Relaxed structures: P42/nmc ZrO2(001) on P21 HfZrO4(001) [ferroelectric hafnia (100)]

2 cells of ZrO2(001) on 1 of HfZrO4(001), with [1-10] along [100]; the film is strained by −0.5% and −0.9% in the plane and +0.5% along its normal. The learned potential PET-MAD placed the film on the substrate, for up to three pairs of terminations. DFT then relaxed up to 6 Å on each side of the interface, with the rest of the substrate held and the rest of the film rigid, and the same atoms of each slab alone.

The interface (8 Hf, 60 O and 22 Zr atoms), relaxed in r2SCAN+rVV10:
90
Lattice="5.0394 0 0 0 5.0603 0 0 0 51.84" pbc="T T F"
O 5.006 1.251 6.504
O 2.551 3.938 6.678
Zr 3.819 2.526 7.461
Zr 1.22 0.051 7.612
O 2.286 1.614 8.314
O 4.958 3.786 8.585
O 4.916 1.265 9.108
O 2.312 4.186 9.432
Hf 1.201 2.529 10.039
Hf 3.86 0.02 10.356
O 2.828 1.747 10.933
O 0.189 3.791 11.342
O 0.182 1.266 11.659
O 2.894 4.362 12.145
Zr 3.859 2.51 12.675
Zr 1.175 5.04 13.006
O 2.14 1.832 13.536
O 4.842 3.784 14.079
O 4.833 1.252 14.249
O 2.173 4.335 14.774
Hf 1.164 2.516 15.296
Hf 3.871 5.046 15.632
O 2.862 1.805 16.154
O 0.202 3.782 16.679
O 0.193 1.254 16.849
O 2.895 4.362 17.392
Zr 3.86 2.51 17.922
Zr 1.176 5.04 18.253
O 2.141 1.832 18.783
O 4.843 3.784 19.326
O 4.834 1.252 19.496
O 2.174 4.335 20.021
Hf 1.165 2.516 20.543
Hf 3.872 5.046 20.878
O 2.863 1.805 21.401
O 0.202 3.782 21.923
O 0.191 1.253 22.111
O 2.889 4.352 22.635
Zr 3.859 2.511 23.175
Zr 1.179 5.036 23.502
O 2.158 1.811 24.045
O 4.849 3.782 24.558
O 4.845 1.251 24.774
O 2.19 4.304 25.254
Hf 1.171 2.515 25.805
Hf 3.862 5.037 26.133
O 2.823 1.751 26.698
O 0.19 3.784 27.15
O 0.172 1.259 27.411
O 2.855 4.281 27.852
Zr 3.853 2.509 28.456
Zr 1.188 5.025 28.752
O 2.266 1.673 29.419
O 4.876 3.783 29.763
O 4.894 1.262 30.106
O 2.239 4.17 30.42
Zr 1.208 2.51 31.152
Zr 3.832 5.015 31.365
O 2.59 1.424 32.218
O 0.101 3.784 32.358
O 0.045 1.255 32.786
O 2.686 3.946 32.921
Zr 1.297 0.007 33.882
Zr 3.817 2.537 33.882
O 2.557 1.272 34.927
O 0.037 3.802 34.927
O 0.037 1.272 35.448
O 2.557 3.802 35.448
Zr 3.817 0.007 36.494
Zr 1.297 2.537 36.494
O 2.557 1.272 37.54
O 0.037 3.802 37.54
O 0.037 1.272 38.061
O 2.557 3.802 38.061
Zr 1.297 0.007 39.107
Zr 3.817 2.537 39.107
O 2.562 1.266 40.122
O 0.043 3.796 40.122
O 0.043 1.272 40.721
O 2.563 3.802 40.721
Zr 3.811 0.014 41.735
Zr 1.292 2.544 41.735
O 2.563 1.288 42.714
O 0.044 3.818 42.714
O 0.046 1.291 43.436
O 2.566 3.821 43.436
Zr 1.305 0.025 44.385
Zr 3.825 2.556 44.385
O 2.566 1.288 45.342
O 0.046 3.818 45.342

The strained slab of P42/nmc ZrO2(001) alone (28 O and 14 Zr atoms), relaxed in r2SCAN+rVV10:
42
Lattice="5.0394 0 0 0 5.0603 0 0 0 30.72" pbc="T T F"
O 0.039 1.261 6.519
O 2.557 3.791 6.519
Zr 3.817 2.527 7.468
Zr 1.297 5.057 7.47
O 2.561 1.258 8.418
O 0.039 3.788 8.418
O 0.041 1.258 9.138
O 2.558 3.789 9.137
Zr 3.81 0.003 10.121
Zr 1.29 2.533 10.124
O 2.552 1.266 11.135
O 0.031 3.798 11.134
O 0.032 1.268 11.726
O 2.549 3.796 11.726
Zr 3.806 2.528 12.748
Zr 1.287 5.058 12.748
O 2.546 1.263 13.794
O 0.027 3.793 13.794
O 0.027 1.263 14.315
O 2.546 3.793 14.315
Zr 1.287 2.528 15.36
Zr 3.806 5.058 15.36
O 2.546 1.263 16.406
O 0.027 3.793 16.406
O 0.027 1.263 16.927
O 2.546 3.793 16.927
Zr 3.806 2.528 17.973
Zr 1.287 5.058 17.973
O 2.552 1.257 18.989
O 0.032 3.787 18.989
O 0.032 1.263 19.588
O 2.552 3.793 19.588
Zr 3.801 0.005 20.601
Zr 1.281 2.535 20.601
O 2.553 1.279 21.581
O 0.033 3.809 21.581
O 0.036 1.282 22.303
O 2.555 3.812 22.303
Zr 1.294 0.016 23.251
Zr 3.814 2.546 23.251
O 2.555 1.279 24.209
O 0.036 3.809 24.209

The interface (8 Hf, 60 O and 22 Zr atoms), relaxed in r2SCAN+rVV10:
90
Lattice="5.0394 0 0 0 5.0603 0 0 0 51.84" pbc="T T F"
O 0.007 1.216 6.5
O 2.485 3.902 6.69
Hf 1.207 2.496 7.429
Hf 3.809 0.032 7.612
O 2.71 1.572 8.296
O 0.101 3.769 8.537
O 0.096 1.246 9.083
O 2.776 4.206 9.425
Zr 3.832 2.51 10.04
Zr 1.189 0.005 10.331
O 2.172 1.769 10.921
O 4.861 3.786 11.355
O 4.843 1.26 11.659
O 2.172 4.335 12.137
Hf 1.163 2.516 12.659
Hf 3.87 5.046 12.995
O 2.861 1.805 13.517
O 0.201 3.782 14.042
O 0.192 1.254 14.212
O 2.894 4.362 14.755
Zr 3.859 2.51 15.285
Zr 1.175 5.04 15.616
O 2.14 1.832 16.146
O 4.842 3.784 16.689
O 4.833 1.252 16.859
O 2.173 4.335 17.384
Hf 1.164 2.516 17.906
Hf 3.871 5.046 18.242
O 2.862 1.805 18.764
O 0.202 3.782 19.289
O 0.193 1.254 19.459
O 2.895 4.362 20.002
Zr 3.86 2.51 20.532
Zr 1.176 5.04 20.863
O 2.141 1.832 21.393
O 4.841 3.785 21.927
O 4.835 1.252 22.117
O 2.175 4.33 22.626
Hf 1.163 2.519 23.158
Hf 3.862 5.045 23.492
O 2.844 1.79 24.026
O 0.192 3.786 24.525
O 0.179 1.259 24.74
O 2.869 4.331 25.238
Zr 3.853 2.514 25.796
Zr 1.173 5.038 26.114
O 2.189 1.773 26.694
O 4.849 3.787 27.152
O 4.853 1.26 27.416
O 2.188 4.28 27.849
Zr 1.171 2.515 28.458
Zr 3.843 5.03 28.755
O 2.763 1.681 29.416
O 0.154 3.791 29.767
O 0.135 1.27 30.11
O 2.788 4.179 30.427
Zr 3.817 2.514 31.151
Zr 1.192 5.02 31.37
O 2.432 1.437 32.22
O 4.918 3.79 32.361
O 4.978 1.261 32.789
O 2.33 3.96 32.928
Zr 3.722 0.017 33.885
Zr 1.202 2.547 33.885
O 2.462 1.282 34.931
O 4.982 3.812 34.931
O 4.982 1.282 35.452
O 2.462 3.812 35.452
Zr 1.202 0.017 36.498
Zr 3.722 2.547 36.498
O 2.462 1.282 37.544
O 4.982 3.812 37.544
O 4.982 1.282 38.064
O 2.462 3.812 38.064
Zr 3.722 0.017 39.11
Zr 1.202 2.547 39.11
O 2.467 1.288 40.126
O 4.987 3.819 40.126
O 4.987 1.283 40.725
O 2.468 3.813 40.725
Zr 1.197 0.01 41.738
Zr 3.716 2.54 41.738
O 2.469 1.267 42.718
O 4.988 3.797 42.718
O 4.991 1.264 43.44
O 2.471 3.794 43.44
Zr 1.21 2.529 44.388
Zr 3.73 5.059 44.388
O 2.471 1.267 45.346
O 4.991 3.797 45.346
